Relaxed crystal structures

Ta3Ru4Cu (Pmmm), relaxed in revTPSS:
{"group": "Pmmm", "cell": {"a": 3.236, "b": 4.272, "c": 8.565}, "sites": [["Ta", "1a", 0, 0, 0], ["Ta", "2r", 0, 0.5, 0.2702], ["Ru", "1f", 0.5, 0.5, 0], ["Ru", "1h", 0.5, 0.5, 0.5], ["Ru", "2s", 0.5, 0, 0.2456], ["Cu", "1c", 0, 0, 0.5]]}
